Relaxed crystal structures

SrCa2SnTe4 (P4/mmm), relaxed in r2SCAN+rVV10:
{"group": "P4/mmm", "cell": {"a": 6.438, "c": 6.447}, "sites": [["Sn", "1a", 0, 0, 0], ["Sr", "1c", 0.5, 0.5, 0], ["Ca", "2e", 0, 0.5, 0.5], ["Te", "2f", 0, 0.5, 0], ["Te", "1b", 0, 0, 0.5], ["Te", "1d", 0.5, 0.5, 0.5]]}

Rb4PbSnGe2 (I-4), relaxed in r2SCAN+rVV10:
{"group": "I-4", "cell": {"a": 11.369, "c": 18.591}, "sites": [["Ge", "8g", 0.0599, 0.9036, 0.0485], ["Ge", "8g", 0.0603, 0.4037, 0.2016], ["Sn", "8g", 0.0636, 0.113, 0.5566], ["Pb", "8g", 0.0626, 0.6202, 0.6906], ["Rb", "8g", 0.1409, 0.7653, 0.8729], ["Rb", "8g", 0.1402, 0.2665, 0.3785], ["Rb", "8g", 0.1086, 0.3677, 0.0067], ["Rb", "8g", 0.1326, 0.1051, 0.7554]]}

Cs4PbSnGe2 (I-4), relaxed in r2SCAN+rVV10:
{"group": "I-4", "cell": {"a": 11.746, "c": 19.233}, "sites": [["Ge", "8g", 0.0585, 0.9073, 0.0468], ["Ge", "8g", 0.0586, 0.4074, 0.2032], ["Sn", "8g", 0.0615, 0.1092, 0.5546], ["Pb", "8g", 0.0612, 0.6157, 0.6927], ["Cs", "8g", 0.1429, 0.7663, 0.8721], ["Cs", "8g", 0.1423, 0.2665, 0.3791], ["Cs", "8g", 0.1064, 0.37, 0.0057], ["Cs", "8g", 0.1308, 0.1032, 0.7544]]}

K4PbSnGe2 (I-4), relaxed in r2SCAN+rVV10:
{"group": "I-4", "cell": {"a": 11.015, "c": 17.986}, "sites": [["Ge", "8g", 0.0611, 0.8998, 0.05], ["Ge", "8g", 0.0616, 0.4, 0.2001], ["Sn", "8g", 0.0659, 0.1167, 0.5585], ["Pb", "8g", 0.0642, 0.6245, 0.6885], ["K", "8g", 0.1375, 0.7655, 0.8728], ["K", "8g", 0.1368, 0.2674, 0.3788], ["K", "8g", 0.1102, 0.3651, 0.0073], ["K", "8g", 0.135, 0.107, 0.7559]]}

Sr2SnSiAs4 (C2/c), relaxed in r2SCAN:
{"group": "C2/c", "cell": {"a": 11.244, "b": 10.964, "c": 14.528, "beta": 99.38}, "sites": [["Sr", "8f", 0.4946, 0.1588, 0.1143], ["Sr", "8f", 0.2025, 0.044, 0.6189], ["Si", "8f", 0.398, 0.19, 0.8474], ["Sn", "8f", 0.1449, 0.0623, 0.3422], ["As", "4e", 0, 0.8998, 0.25], ["As", "4e", 0, 0.4287, 0.25], ["As", "8f", 0.1743, 0.4539, 0.0537], ["As", "8f", 0.2627, 0.2044, 0.2426], ["As", "8f", 0.491, 0.3347, 0.551]]}

Ba2SnSiAs4 (C2/c), relaxed in r2SCAN:
{"group": "C2/c", "cell": {"a": 11.328, "b": 11.188, "c": 15.221, "beta": 99.52}, "sites": [["Ba", "8f", 0.4901, 0.162, 0.1117], ["Ba", "8f", 0.2037, 0.0476, 0.6125], ["Si", "8f", 0.3993, 0.1912, 0.8418], ["Sn", "8f", 0.1472, 0.0619, 0.3368], ["As", "4e", 0, 0.9054, 0.25], ["As", "4e", 0, 0.4279, 0.25], ["As", "8f", 0.1811, 0.4432, 0.0626], ["As", "8f", 0.2609, 0.2023, 0.2409], ["As", "8f", 0.4771, 0.3227, 0.5599]]}

Rb4SnGeSi2 (I-4), relaxed in r2SCAN+rVV10:
{"group": "I-4", "cell": {"a": 11.102, "c": 18.163}, "sites": [["Si", "8g", 0.0586, 0.9076, 0.0465], ["Si", "8g", 0.0582, 0.4073, 0.2032], ["Sn", "8g", 0.0653, 0.1152, 0.5569], ["Ge", "8g", 0.0615, 0.5984, 0.6997], ["Rb", "8g", 0.1392, 0.7595, 0.8696], ["Rb", "8g", 0.1462, 0.2602, 0.3735], ["Rb", "8g", 0.1047, 0.371, 0.0009], ["Rb", "8g", 0.1262, 0.1186, 0.7561]]}
